Relaxed structures from a DFT study of an O vacancy near the interface of Si2N2O on Si(001)

They can include metastable forms and reference structures, such as a clean host or a free molecule. Learned potentials proposed many of the starting structures, and made any amorphous part.

A periodic cell (H8N50O24Si161, charge -2), relaxed in r2SCAN:
243
Lattice="11.5491 0 0 0 11.5491 0 -0.0578 0.2343 28.0609" pbc="T T T"
N 11.327 0.23 0.166
N 3.502 3.327 0.341
Si 9.489 3.9 0.749
Si 6.101 7.611 0.653
Si 6.551 11.484 0.681
Si 1.386 0.325 0.893
Si 5.109 3.693 0.911
Si 1.368 7.768 0.897
Si 9.705 0.099 0.997
Si 10.487 7.807 0.995
Si 2.089 4.019 1.147
Si 6.051 9.585 2.02
Si 1.922 9.801 2.022
Si 5.825 1.805 2.095
Si 5.701 5.735 2.084
Si 9.657 5.864 2.079
Si 9.541 2.059 2.263
Si 1.949 5.992 2.347
Si 9.781 9.675 2.258
Si 1.688 2.08 2.407
Si 3.961 9.729 3.309
Si 7.683 5.818 3.428
Si 3.827 1.921 3.471
Si 7.631 1.987 3.583
Si 11.51 5.788 3.591
Si 3.907 5.959 3.602
Si 7.815 9.616 3.559
Si 0.127 9.745 3.612
Si 11.38 2.034 3.738
Si 3.874 3.908 4.823
Si 3.865 11.572 4.845
Si 7.692 3.941 4.886
Si 7.705 7.702 4.909
Si 0.009 7.768 4.923
Si 3.905 7.897 4.883
Si 7.709 11.578 4.904
Si 11.537 0.072 5.012
Si 11.502 3.95 5.035
Si 5.771 0.06 6.247
Si 1.965 3.915 6.241
Si 5.763 3.944 6.237
Si 1.964 0.068 6.275
Si 9.565 3.939 6.326
Si 1.962 7.788 6.252
Si 5.791 7.806 6.29
Si 9.625 7.756 6.294
Si 9.595 11.595 6.324
Si 1.951 2.005 7.621
Si 5.772 2.011 7.592
Si 1.958 5.837 7.598
Si 5.752 5.848 7.624
Si 1.926 9.7 7.635
Si 9.6 1.997 7.653
Si 9.603 5.845 7.677
Si 5.773 9.723 7.652
Si 9.591 9.677 7.671
Si 0.006 2.01 8.978
Si 3.864 2.029 8.985
Si 7.67 2.009 9.002
Si 0.025 5.812 8.974
Si 3.837 5.823 9.007
Si 7.663 5.835 9.016
Si 0.001 9.697 9.003
Si 3.846 9.718 9.014
Si 7.672 9.721 9.042
Si 0.014 7.735 10.32
Si 3.835 7.759 10.331
Si 0.001 0.101 10.352
Si 3.846 0.129 10.359
Si 7.669 0.119 10.398
Si 0.007 3.908 10.389
Si 3.826 3.908 10.413
Si 7.67 3.906 10.408
Si 7.654 7.766 10.354
Si 9.621 7.735 11.635
Si 9.625 0.113 11.712
Si 1.924 0.174 11.716
Si 5.729 7.726 11.706
Si 1.924 7.766 11.692
Si 5.738 0.134 11.761
Si 1.902 3.906 11.806
Si 5.742 3.885 11.785
Si 9.621 3.897 11.751
Si 9.626 9.665 12.943
Si 5.698 9.682 12.982
Si 1.909 9.753 12.951
Si 5.749 5.817 13.115
Si 1.927 5.875 13.111
Si 9.58 5.861 13.055
Si 5.722 2.013 13.248
Si 9.66 1.988 13.168
Si 1.891 2.005 13.258
Si 7.668 9.553 14.21
Si 3.774 9.705 14.343
Si -0.001 9.831 14.28
Si 11.498 5.99 14.392
Si 7.734 1.946 14.528
Si 3.851 5.807 14.517
Si 7.68 5.782 14.473
Si 3.791 1.994 14.713
Si 11.515 2.046 14.694
Si 7.653 11.38 15.599
Si 3.771 7.811 15.726
Si 7.594 7.756 15.735
Si -0.029 7.998 15.664
Si 7.817 3.893 15.907
Si -0.002 4.185 15.854
Si 3.79 11.452 15.916
Si 11.428 11.5 15.942
Si 3.799 4.009 16.092
Si 9.552 8.231 16.91
Si 5.838 10.695 16.895
Si 1.841 7.872 17.081
Si 5.642 8.183 17.064
Si 5.888 3.668 17.223
Si 9.357 11.128 17.171
Si 9.73 4.428 17.32
Si 1.791 4.649 17.327
Si 1.811 11.113 17.257
O 9.277 1.014 18.019
N 1.67 6.31 18.04
N 1.88 9.452 17.992
N 9.093 9.599 18.068
N 6.073 2.194 18.277
H 10.058 3.37 18.304
O 5.305 7.267 18.438
O 1.488 3.52 18.511
Si 9.755 6.59 18.464
N 1.911 0.667 18.613
N 6.294 4.693 18.632
Si 6.142 0.494 18.727
N 8.246 7.161 19.099
Si 1.708 2.212 19.429
Si 5.485 5.976 19.423
Si 8.831 1.463 19.498
Si 6.623 3.267 19.514
Si 8.288 8.855 19.485
N 4.84 11.214 19.61
Si 3.297 0.345 19.712
Si 1.094 6.56 19.685
N 11 7.051 19.66
Si 1.633 9.457 19.692
N 7.482 0.478 19.886
H 7.9 6.678 19.923
O 6.802 9.386 19.948
N 3.351 2.05 19.983
N 8.219 3.018 19.992
N 4.087 5.136 20.003
O 0.061 9.656 20.07
N 2.085 7.912 20.349
O 10.1 1.169 20.464
N 2.503 10.631 20.61
Si 4.095 3.414 20.674
Si 10.824 8.395 20.747
N 1.311 5.32 20.793
O 6.252 6.47 20.834
Si 5.492 10.011 20.751
O 5.689 3.128 20.855
N 0.779 2.497 20.95
N 9.206 8.787 20.962
Si 2.973 5.474 21.243
N 4.71 8.587 21.435
Si 7.473 0.332 21.601
Si 10.822 2.068 21.609
Si 8.404 3.261 21.709
O 10.016 3.494 21.813
Si 1.308 3.912 21.8
Si 3.058 8.127 21.809
N 3.026 3.882 21.881
N 6.003 11.134 21.993
Si 5.89 7.445 22.111
H 7.668 4.434 22.163
O 11.484 8.17 22.221
Si 2.395 10.776 22.282
N 8.69 10.973 22.35
N 8.011 1.763 22.51
N 3.042 6.58 22.518
Si 8.659 9.29 22.502
O 3.583 11.725 22.736
N 7.143 8.471 22.758
O 1.046 11.422 22.84
N 2.566 9.255 22.984
Si 5.108 0.324 23.221
N 10.723 1.416 23.23
Si 9.108 0.701 23.432
N 5.132 2.038 23.372
H 6.01 2.535 23.428
N 0.764 4.282 23.452
N 5.37 6.372 23.463
H 6.788 8.751 23.673
Si 11.067 8.087 23.789
Si 0.783 1.077 23.898
O 7.94 6.114 23.925
N 9.693 9.129 23.948
N 2.159 2.132 23.957
Si 3.76 5.967 23.99
N 10.49 6.531 24.044
Si 3.839 2.601 24.301
N 3.466 4.311 24.443
Si 11.276 5.113 24.462
Si 6.505 5.974 24.632
Si 2.191 9.359 24.645
Si 1.854 3.685 24.681
N 5.391 11.356 24.813
Si 9.165 5.972 24.936
N 0.869 8.228 24.863
H 1.796 10.703 24.94
N 8.485 11.545 24.924
N 9.835 4.371 25.062
H 5.226 10.405 25.115
O 6.558 4.462 25.217
Si 9.15 10.011 25.33
N 3.199 6.787 25.398
O 0.546 0.678 25.452
O 3.463 9.295 25.72
O 6.351 7.111 25.795
N 0.668 5.529 25.893
Si 1.509 6.983 25.883
N 4.106 2.062 25.959
Si 5.405 0.969 26.072
N 6.851 1.949 26.127
O 8.028 9.159 26.175
N 9.785 1.729 26.302
N 1.607 3.227 26.34
O 10.375 10.476 26.307
Si 8.244 0.979 26.376
O 8.783 6.656 26.368
Si 9.746 3.418 26.471
Si 10.959 0.462 26.552
Si 6.871 3.611 26.594
Si 3.561 7.944 26.642
Si 7.552 7.704 26.758
Si 2.929 2.428 27.145
Si 0.787 4.409 27.281
N 8.353 3.849 27.39
N 2.001 7.677 27.384
O 5.749 4.215 27.539
O 5.454 11.656 27.458
N 10.777 3.966 27.71
O 4.712 8.039 27.728
H 9.951 8.188 27.665
O 2.401 1.002 27.774
N 8.148 0.296 28.003

A periodic cell (H8N50O24Si161, charge +2), relaxed in r2SCAN:
243
Lattice="11.5491 0 0 0 11.5491 0 -0.0578 0.2343 28.0609" pbc="T T T"
N 11.333 0.233 0.18
N 3.507 3.339 0.373
Si 6.103 7.615 0.632
Si 9.495 3.901 0.737
Si 6.558 11.484 0.666
Si 1.39 0.337 0.892
Si 5.114 3.701 0.915
Si 1.381 7.773 0.896
Si 9.714 0.102 0.989
Si 10.485 7.814 1
Si 2.083 4.031 1.143
Si 6.064 9.58 2.029
Si 1.931 9.805 2.04
Si 5.827 1.807 2.114
Si 5.704 5.752 2.104
Si 9.657 5.867 2.098
Si 9.543 2.063 2.277
Si 9.797 9.68 2.271
Si 1.697 2.092 2.425
Si 1.956 5.995 2.362
Si 3.968 9.727 3.32
Si 3.834 1.909 3.483
Si 7.688 5.813 3.454
Si 7.637 1.984 3.598
Si 11.516 5.788 3.604
Si 3.913 5.954 3.613
Si 7.824 9.618 3.566
Si 0.138 9.755 3.622
Si 11.386 2.039 3.753
Si 3.88 3.905 4.835
Si 7.696 3.938 4.907
Si 7.718 7.705 4.917
Si 0.016 7.772 4.929
Si 3.907 7.892 4.893
Si 3.879 11.568 4.86
Si 7.72 11.575 4.918
Si -0.002 0.076 5.029
Si 11.51 3.958 5.057
Si 5.769 3.937 6.248
Si 1.975 0.062 6.284
Si 5.783 0.058 6.259
Si 1.977 3.905 6.253
Si 9.571 3.934 6.339
Si 1.967 7.785 6.26
Si 5.799 7.804 6.292
Si 9.633 7.754 6.302
Si 9.604 11.594 6.337
Si 1.963 1.996 7.635
Si 5.78 2.009 7.611
Si 1.966 5.833 7.611
Si 5.758 5.846 7.636
Si 9.606 1.994 7.67
Si 9.611 5.845 7.692
Si 1.933 9.695 7.652
Si 5.786 9.72 7.666
Si 9.602 9.678 7.69
Si 0.015 2.001 8.982
Si 3.874 2.023 8.998
Si 7.678 2.007 9.015
Si 0.035 5.799 8.978
Si 3.849 5.818 9.016
Si 7.671 5.83 9.027
Si 0.009 9.691 9.015
Si 3.857 9.715 9.021
Si 7.681 9.72 9.055
Si 0.022 7.725 10.316
Si 3.843 7.758 10.335
Si 0.006 0.096 10.354
Si 3.854 0.122 10.366
Si 7.677 0.117 10.408
Si 0.014 3.898 10.389
Si 3.833 3.905 10.417
Si 7.675 3.904 10.414
Si 7.663 7.766 10.359
Si 9.633 7.723 11.638
Si 9.636 0.107 11.723
Si 1.93 0.169 11.721
Si 5.741 7.721 11.715
Si 1.931 7.759 11.693
Si 5.745 0.128 11.778
Si 1.907 3.901 11.812
Si 5.748 3.881 11.798
Si 9.632 3.891 11.757
Si 1.912 9.745 12.945
Si 9.633 9.655 12.942
Si 5.706 9.677 12.992
Si 5.756 5.815 13.121
Si 1.929 5.871 13.111
Si 9.582 5.854 13.057
Si 9.663 1.984 13.173
Si 1.897 2.001 13.257
Si 5.726 2.007 13.256
Si 7.686 9.536 14.22
Si 3.772 9.699 14.344
Si 0.012 9.832 14.285
Si 11.502 5.99 14.394
Si 7.742 1.939 14.533
Si 3.851 5.804 14.516
Si 7.688 5.769 14.478
Si -0.026 2.047 14.693
Si 3.789 1.991 14.715
Si 7.649 11.37 15.595
Si 7.593 7.74 15.744
Si 3.768 7.806 15.722
Si 11.514 7.998 15.664
Si 7.817 3.884 15.914
Si -0.006 4.191 15.854
Si 3.792 11.445 15.91
Si 11.427 11.506 15.934
Si 3.802 4.006 16.091
Si 9.554 8.226 16.922
Si 5.838 10.692 16.907
Si 1.841 7.87 17.098
Si 5.638 8.171 17.075
Si 5.888 3.666 17.245
Si 9.357 11.123 17.191
Si 9.732 4.42 17.336
Si 1.789 4.65 17.348
Si 1.807 11.111 17.275
O 9.273 1.012 18.014
N 1.671 6.311 18.036
N 1.872 9.45 17.985
N 9.092 9.591 18.057
N 6.078 2.194 18.271
H 10.08 3.352 18.296
O 5.302 7.261 18.433
O 1.482 3.51 18.501
Si 9.759 6.583 18.483
N 1.912 0.668 18.608
N 6.297 4.694 18.632
Si 6.146 0.498 18.742
N 8.245 7.158 19.09
Si 1.707 2.211 19.44
Si 5.483 5.973 19.435
Si 8.838 1.463 19.505
Si 6.631 3.266 19.523
Si 8.283 8.848 19.499
N 4.841 11.209 19.601
Si 3.301 0.345 19.719
Si 1.098 6.56 19.702
N 11.003 7.047 19.658
Si 1.63 9.457 19.702
N 7.488 0.477 19.885
H 7.889 6.671 19.908
O 6.797 9.388 19.923
N 3.355 2.051 19.973
N 8.23 3.021 19.987
N 4.088 5.132 20.003
O 0.053 9.651 20.052
N 2.086 7.913 20.347
O 10.112 1.164 20.458
N 2.499 10.633 20.608
Si 4.098 3.408 20.68
N 1.317 5.313 20.793
O 6.26 6.471 20.833
Si 10.824 8.397 20.752
Si 5.495 10.005 20.754
O 5.693 3.12 20.854
N 0.786 2.492 20.953
N 9.203 8.781 20.964
Si 2.979 5.468 21.252
N 4.712 8.582 21.43
Si 7.477 0.332 21.606
Si 10.826 2.062 21.612
Si 8.415 3.266 21.712
O 10.028 3.491 21.81
Si 1.31 3.908 21.807
Si 3.063 8.127 21.815
N 3.031 3.876 21.887
N 6.005 11.135 21.988
Si 5.892 7.444 22.114
H 7.676 4.439 22.16
O 11.488 8.178 22.221
Si 2.4 10.779 22.285
N 8.693 10.971 22.354
N 8.02 1.764 22.506
N 3.04 6.579 22.523
Si 8.658 9.29 22.51
O 3.589 11.735 22.722
N 7.136 8.485 22.752
O 1.049 11.419 22.845
N 2.577 9.259 22.987
Si 5.11 0.326 23.22
N 10.73 1.416 23.236
Si 9.117 0.703 23.429
N 5.146 2.038 23.381
H 6.024 2.539 23.42
N 0.768 4.28 23.46
N 5.37 6.375 23.468
H 6.739 8.831 23.627
Si 11.072 8.092 23.791
Si 0.792 1.075 23.901
O 7.94 6.128 23.936
N 2.169 2.128 23.968
Si 3.761 5.968 23.995
N 10.495 6.534 24.047
N 9.695 9.129 23.957
Si 3.85 2.606 24.301
N 3.472 4.313 24.448
Si 11.277 5.115 24.462
Si 6.505 5.981 24.636
Si 2.199 9.368 24.647
Si 1.864 3.682 24.678
N 5.387 11.354 24.816
Si 9.169 5.982 24.94
N 0.872 8.24 24.868
H 1.819 10.716 24.946
N 8.496 11.549 24.931
N 9.836 4.377 25.073
H 5.194 10.409 25.12
O 6.563 4.47 25.232
Si 9.158 10.012 25.335
N 3.196 6.783 25.41
O 0.556 0.685 25.463
O 3.468 9.296 25.732
O 6.343 7.113 25.81
N 0.656 5.542 25.906
Si 1.504 6.992 25.881
N 4.118 2.075 25.971
Si 5.408 0.971 26.068
N 6.857 1.95 26.148
O 8.035 9.173 26.199
N 9.79 1.732 26.329
O 10.374 10.479 26.331
Si 8.251 0.981 26.371
N 1.621 3.241 26.351
O 8.788 6.665 26.379
Si 10.964 0.462 26.549
Si 9.752 3.423 26.474
Si 6.876 3.615 26.597
Si 3.561 7.943 26.642
Si 7.554 7.711 26.744
Si 2.941 2.442 27.145
Si 0.788 4.422 27.271
N 8.358 3.852 27.406
N 1.996 7.682 27.393
O 5.454 11.659 27.466
O 5.766 4.223 27.562
N 10.787 3.965 27.726
H 9.96 8.188 27.67
O 2.418 1.022 27.804
O 4.692 8.035 27.757
N 8.154 0.299 28.023

A periodic cell (H8N50O24Si161, charge -1, net moment 1 μB), relaxed in r2SCAN:
243
Lattice="11.5491 0 0 0 11.5491 0 -0.0578 0.2343 28.0609" pbc="T T T"
N 11.328 0.23 0.167
N 3.504 3.331 0.351
Si 6.096 7.611 0.644
Si 9.49 3.899 0.744
Si 6.55 11.483 0.674
Si 1.387 0.328 0.891
Si 5.112 3.697 0.909
Si 1.371 7.769 0.896
Si 9.706 0.099 0.992
Si 10.484 7.807 0.994
Si 2.085 4.021 1.146
Si 6.057 9.583 2.019
Si 1.923 9.803 2.023
Si 5.825 1.806 2.094
Si 5.695 5.74 2.089
Si 9.653 5.864 2.083
Si 9.539 2.057 2.264
Si 1.949 5.991 2.349
Si 9.785 9.677 2.258
Si 1.686 2.081 2.408
Si 3.961 9.726 3.312
Si 7.681 5.815 3.437
Si 3.827 1.917 3.47
Si 7.63 1.985 3.586
Si 11.509 5.785 3.594
Si 3.904 5.958 3.606
Si 7.818 9.614 3.56
Si 0.129 9.747 3.612
Si 11.379 2.037 3.741
Si 3.875 3.905 4.82
Si 3.867 11.571 4.843
Si 7.692 3.937 4.889
Si 7.707 7.702 4.909
Si 0.009 7.769 4.918
Si 3.904 7.895 4.884
Si 7.711 11.576 4.904
Si 11.537 0.073 5.011
Si 11.501 3.95 5.039
Si 5.772 0.057 6.247
Si 1.967 3.911 6.24
Si 5.761 3.942 6.236
Si 1.965 0.064 6.272
Si 9.564 3.937 6.328
Si 1.961 7.786 6.252
Si 5.791 7.804 6.29
Si 9.626 7.752 6.294
Si 9.596 11.593 6.325
Si 1.954 2.002 7.62
Si 5.774 2.01 7.593
Si 1.96 5.832 7.598
Si 5.752 5.845 7.626
Si 1.925 9.698 7.638
Si 9.599 1.995 7.655
Si 9.603 5.842 7.681
Si 5.776 9.722 7.654
Si 9.592 9.676 7.676
Si 0.007 2.005 8.975
Si 3.864 2.027 8.985
Si 7.67 2.008 9.002
Si 0.028 5.806 8.972
Si 3.838 5.821 9.008
Si 7.663 5.834 9.019
Si 0.001 9.693 9.006
Si 3.846 9.716 9.015
Si 7.672 9.721 9.046
Si 0.016 7.728 10.317
Si 3.836 7.757 10.331
Si 0.001 0.099 10.351
Si 3.847 0.128 10.36
Si 7.67 0.119 10.4
Si 0.009 3.902 10.387
Si 3.828 3.906 10.412
Si 7.671 3.903 10.407
Si 7.654 7.765 10.355
Si 9.623 7.732 11.633
Si 9.626 0.111 11.714
Si 1.924 0.17 11.717
Si 5.729 7.726 11.708
Si 1.925 7.763 11.692
Si 5.738 0.132 11.766
Si 1.903 3.903 11.808
Si 5.743 3.883 11.788
Si 9.623 3.895 11.752
Si 9.629 9.662 12.942
Si 1.909 9.749 12.952
Si 5.699 9.68 12.985
Si 5.75 5.816 13.117
Si 1.926 5.873 13.113
Si 9.581 5.859 13.054
Si 9.661 1.985 13.171
Si 1.893 2.002 13.258
Si 5.724 2.012 13.252
Si 7.671 9.549 14.207
Si 3.774 9.703 14.342
Si 0.001 9.831 14.28
Si 11.496 5.991 14.391
Si 7.737 1.943 14.528
Si 3.851 5.805 14.515
Si 7.682 5.779 14.472
Si 3.79 1.99 14.712
Si 11.517 2.044 14.692
Si 7.656 11.374 15.598
Si 3.769 7.809 15.725
Si 7.596 7.754 15.735
Si -0.028 8 15.665
Si 7.817 3.891 15.908
Si -0.004 4.189 15.854
Si 3.79 11.447 15.916
Si 11.429 11.5 15.942
Si 3.8 4.007 16.091
Si 9.552 8.23 16.913
Si 5.84 10.695 16.897
Si 1.841 7.872 17.084
Si 5.643 8.18 17.063
Si 5.888 3.671 17.227
Si 9.358 11.127 17.174
Si 9.73 4.425 17.325
Si 1.789 4.647 17.331
Si 1.812 11.112 17.26
O 9.276 1.016 18.016
N 1.67 6.309 18.037
N 1.88 9.452 17.99
N 9.094 9.597 18.065
N 6.074 2.196 18.273
H 10.065 3.363 18.3
O 5.305 7.268 18.434
O 1.482 3.516 18.506
Si 9.755 6.588 18.466
N 1.912 0.668 18.61
N 6.294 4.695 18.631
Si 6.143 0.496 18.728
N 8.245 7.161 19.096
Si 1.707 2.212 19.431
Si 5.483 5.977 19.424
Si 8.832 1.464 19.498
Si 6.624 3.268 19.515
Si 8.287 8.854 19.487
N 4.84 11.214 19.605
Si 3.298 0.346 19.712
Si 1.094 6.56 19.686
N 11 7.05 19.657
Si 1.632 9.457 19.693
N 7.483 0.48 19.884
H 7.897 6.677 19.918
O 6.801 9.388 19.94
N 3.351 2.051 19.979
N 8.221 3.02 19.989
N 4.087 5.137 20.001
O 0.059 9.655 20.066
N 2.085 7.912 20.346
O 10.102 1.169 20.461
N 2.502 10.632 20.608
Si 4.095 3.414 20.674
Si 10.823 8.395 20.746
Si 5.492 10.011 20.749
N 1.312 5.319 20.791
O 6.253 6.472 20.833
O 5.689 3.127 20.853
N 0.78 2.496 20.95
N 9.205 8.786 20.961
Si 2.974 5.474 21.243
N 4.709 8.587 21.432
Si 7.473 0.334 21.6
Si 10.822 2.067 21.609
Si 8.406 3.263 21.708
O 10.018 3.494 21.811
Si 1.308 3.912 21.8
Si 3.058 8.128 21.808
N 3.027 3.882 21.881
N 6.002 11.136 21.989
Si 5.889 7.447 22.11
H 7.67 4.436 22.162
O 11.483 8.17 22.219
Si 2.395 10.778 22.281
N 8.689 10.974 22.35
N 8.012 1.765 22.508
N 3.04 6.581 22.517
Si 8.657 9.291 22.502
O 3.583 11.729 22.731
N 7.14 8.476 22.755
O 1.046 11.424 22.839
N 2.566 9.257 22.983
Si 5.107 0.327 23.219
N 10.723 1.417 23.23
Si 9.108 0.703 23.43
N 5.134 2.039 23.373
H 6.011 2.539 23.423
N 0.764 4.282 23.453
N 5.369 6.374 23.463
H 6.773 8.774 23.661
Si 11.066 8.089 23.788
Si 0.784 1.078 23.898
O 7.938 6.12 23.928
N 9.692 9.13 23.948
N 2.16 2.133 23.96
Si 3.758 5.969 23.989
N 10.489 6.532 24.045
Si 3.84 2.604 24.3
N 3.466 4.313 24.444
Si 11.274 5.114 24.46
Si 6.503 5.977 24.632
Si 2.19 9.362 24.643
Si 1.855 3.687 24.681
N 5.389 11.357 24.811
Si 9.164 5.975 24.937
N 0.867 8.231 24.863
H 1.798 10.707 24.939
N 8.486 11.547 24.924
N 9.833 4.373 25.065
H 5.213 10.408 25.114
O 6.56 4.465 25.219
Si 9.15 10.012 25.329
N 3.196 6.788 25.399
O 0.547 0.681 25.454
O 3.461 9.297 25.722
O 6.346 7.112 25.798
N 0.665 5.53 25.894
Si 1.505 6.985 25.88
N 4.109 2.068 25.962
Si 5.404 0.971 26.07
N 6.851 1.95 26.133
O 8.028 9.163 26.179
N 9.785 1.73 26.309
N 1.611 3.231 26.344
O 10.373 10.477 26.311
Si 8.244 0.98 26.375
O 8.781 6.658 26.372
Si 10.959 0.462 26.55
Si 9.747 3.42 26.472
Si 6.871 3.613 26.594
Si 3.557 7.946 26.64
Si 7.549 7.707 26.753
Si 2.933 2.432 27.146
Si 0.787 4.413 27.277
N 8.353 3.85 27.395
N 1.996 7.679 27.384
O 5.754 4.225 27.543
O 5.451 11.655 27.457
N 10.778 3.967 27.713
O 4.701 8.04 27.735
H 9.958 8.189 27.662
O 2.406 1.007 27.781
N 8.147 0.295 28.007

A periodic cell (H8N50O24Si161), relaxed in r2SCAN:
243
Lattice="11.5491 0 0 0 11.5491 0 -0.0578 0.2343 28.0609" pbc="T T T"
N 11.329 0.231 0.169
N 3.507 3.336 0.36
Si 6.095 7.613 0.636
Si 9.493 3.898 0.74
Si 6.55 11.482 0.667
Si 1.387 0.333 0.889
Si 5.116 3.702 0.907
Si 1.374 7.772 0.896
Si 9.707 0.1 0.988
Si 10.481 7.809 0.994
Si 2.082 4.023 1.144
Si 6.061 9.582 2.018
Si 1.924 9.806 2.024
Si 5.825 1.807 2.093
Si 5.689 5.748 2.092
Si 9.649 5.865 2.086
Si 9.537 2.055 2.265
Si 9.787 9.68 2.257
Si 1.684 2.084 2.41
Si 1.948 5.991 2.351
Si 3.96 9.724 3.315
Si 7.678 5.813 3.445
Si 3.826 1.914 3.469
Si 7.629 1.985 3.589
Si 11.507 5.782 3.597
Si 3.901 5.957 3.609
Si 7.819 9.613 3.562
Si 0.129 9.75 3.612
Si 11.377 2.041 3.745
Si 3.874 3.904 4.817
Si 3.867 11.571 4.842
Si 7.69 3.934 4.892
Si 7.706 7.703 4.909
Si 0.007 7.77 4.914
Si 3.9 7.893 4.884
Si 7.711 11.576 4.904
Si 11.535 0.073 5.01
Si 11.498 3.951 5.043
Si 5.772 0.056 6.246
Si 1.966 3.909 6.238
Si 5.758 3.941 6.236
Si 1.963 0.061 6.27
Si 9.561 3.937 6.331
Si 9.625 7.75 6.295
Si 1.956 7.784 6.252
Si 5.788 7.803 6.289
Si 9.595 11.592 6.326
Si 1.955 2 7.618
Si 5.773 2.01 7.595
Si 1.961 5.829 7.598
Si 5.748 5.843 7.629
Si 1.921 9.696 7.642
Si 9.596 1.994 7.656
Si 9.601 5.84 7.686
Si 5.775 9.722 7.657
Si 9.59 9.676 7.681
Si 0.006 2.002 8.972
Si 3.862 2.024 8.985
Si 7.668 2.007 9.003
Si 0.029 5.801 8.971
Si 3.837 5.82 9.009
Si 7.661 5.835 9.022
Si -0.001 9.69 9.008
Si 3.843 9.714 9.016
Si 7.669 9.721 9.05
Si -0.002 0.097 10.349
Si 0.016 7.722 10.314
Si 3.833 7.755 10.331
Si 3.846 0.128 10.36
Si 7.667 0.121 10.401
Si 0.009 3.897 10.385
Si 3.828 3.905 10.411
Si 7.669 3.902 10.407
Si 7.651 7.765 10.356
Si 9.622 7.729 11.631
Si 9.625 0.11 11.716
Si 1.921 0.166 11.718
Si 5.727 7.727 11.71
Si 1.923 7.76 11.693
Si 5.734 0.13 11.77
Si 1.902 3.899 11.81
Si 5.741 3.883 11.791
Si 9.622 3.893 11.753
Si 9.629 9.659 12.941
Si 1.907 9.745 12.953
Si 5.698 9.679 12.988
Si 5.749 5.816 13.119
Si 1.924 5.872 13.115
Si 9.579 5.859 13.053
Si 9.661 1.983 13.172
Si 1.893 1.999 13.26
Si 5.723 2.012 13.256
Si 7.672 9.547 14.205
Si 3.772 9.701 14.341
Si -0.001 9.83 14.28
Si 11.493 5.992 14.39
Si 7.737 1.941 14.527
Si 3.85 5.803 14.514
Si 7.681 5.778 14.47
Si 3.789 1.988 14.711
Si 11.517 2.043 14.69
Si 7.657 11.37 15.597
Si 3.768 7.808 15.724
Si 7.596 7.753 15.734
Si -0.028 8 15.667
Si 7.816 3.89 15.908
Si -0.005 4.191 15.853
Si 3.79 11.444 15.916
Si 11.429 11.499 15.942
Si 3.8 4.006 16.093
Si 9.551 8.228 16.914
Si 5.842 10.695 16.898
Si 1.841 7.871 17.087
Si 5.643 8.177 17.064
Si 5.889 3.672 17.232
Si 9.357 11.127 17.177
Si 9.729 4.422 17.327
Si 1.788 4.646 17.335
Si 1.812 11.112 17.262
O 9.278 1.015 18.014
N 1.671 6.308 18.034
N 1.88 9.451 17.987
N 9.096 9.595 18.062
N 6.076 2.197 18.27
H 10.066 3.355 18.293
O 5.306 7.267 18.432
O 1.479 3.512 18.503
Si 9.757 6.586 18.468
N 1.913 0.668 18.607
N 6.296 4.696 18.63
Si 6.145 0.498 18.73
N 8.245 7.16 19.091
Si 1.707 2.211 19.433
Si 5.484 5.977 19.427
Si 8.836 1.464 19.498
Si 6.627 3.268 19.516
Si 8.287 8.852 19.488
N 4.841 11.214 19.602
Si 3.3 0.346 19.711
Si 1.096 6.559 19.688
N 11.001 7.049 19.655
Si 1.633 9.458 19.693
N 7.485 0.48 19.882
H 7.896 6.676 19.913
O 6.8 9.388 19.931
N 3.353 2.052 19.976
N 8.225 3.021 19.988
N 4.088 5.137 20.001
O 0.059 9.653 20.06
N 2.086 7.912 20.344
O 10.106 1.168 20.46
N 2.502 10.633 20.605
Si 4.096 3.413 20.674
Si 10.824 8.395 20.745
Si 5.494 10.01 20.748
N 1.314 5.318 20.79
O 6.256 6.473 20.832
O 5.691 3.125 20.852
N 0.783 2.495 20.951
N 9.204 8.784 20.96
Si 2.976 5.473 21.245
N 4.71 8.587 21.43
Si 7.475 0.334 21.6
Si 10.824 2.066 21.609
Si 8.41 3.264 21.708
O 10.022 3.494 21.811
Si 1.309 3.911 21.8
Si 3.059 8.129 21.808
N 3.029 3.881 21.882
N 6.004 11.136 21.987
Si 5.889 7.447 22.11
H 7.671 4.437 22.16
O 11.485 8.172 22.218
Si 2.397 10.779 22.279
N 8.691 10.973 22.349
N 8.015 1.765 22.506
N 3.039 6.582 22.518
Si 8.658 9.29 22.502
O 3.586 11.731 22.727
N 7.137 8.482 22.751
O 1.048 11.424 22.839
N 2.568 9.258 22.982
Si 5.109 0.327 23.217
N 10.726 1.417 23.232
Si 9.111 0.703 23.428
N 5.139 2.039 23.376
H 6.016 2.54 23.415
N 0.766 4.282 23.455
N 5.368 6.376 23.464
H 6.753 8.809 23.639
Si 11.067 8.089 23.786
Si 0.788 1.078 23.897
O 7.938 6.125 23.928
N 9.692 9.129 23.949
N 2.165 2.131 23.962
Si 3.758 5.97 23.99
N 10.49 6.531 24.042
Si 3.845 2.606 24.3
N 3.47 4.314 24.444
Si 11.274 5.114 24.46
Si 6.503 5.979 24.632
Si 2.19 9.365 24.641
Si 1.86 3.685 24.677
N 5.387 11.356 24.811
Si 9.165 5.977 24.935
N 0.867 8.233 24.862
H 1.799 10.709 24.941
N 8.489 11.548 24.925
N 9.833 4.374 25.067
H 5.199 10.409 25.116
O 6.564 4.466 25.22
Si 9.152 10.011 25.329
N 3.193 6.786 25.403
O 0.55 0.685 25.456
O 3.461 9.297 25.722
O 6.344 7.111 25.803
N 0.657 5.537 25.9
Si 1.502 6.989 25.88
N 4.113 2.073 25.965
Si 5.405 0.971 26.067
N 6.852 1.95 26.138
O 8.03 9.167 26.185
N 9.786 1.73 26.315
N 1.617 3.238 26.346
O 10.374 10.477 26.314
Si 8.246 0.979 26.373
O 8.783 6.66 26.372
Si 10.961 0.461 26.548
Si 9.748 3.42 26.472
Si 6.873 3.615 26.593
Si 3.554 7.946 26.639
Si 7.551 7.708 26.747
Si 2.937 2.438 27.146
Si 0.787 4.417 27.273
N 8.355 3.85 27.399
N 1.992 7.682 27.386
O 5.761 4.232 27.546
O 5.449 11.654 27.457
N 10.782 3.966 27.717
O 4.694 8.042 27.741
H 9.964 8.18 27.659
O 2.411 1.014 27.787
N 8.147 0.295 28.01
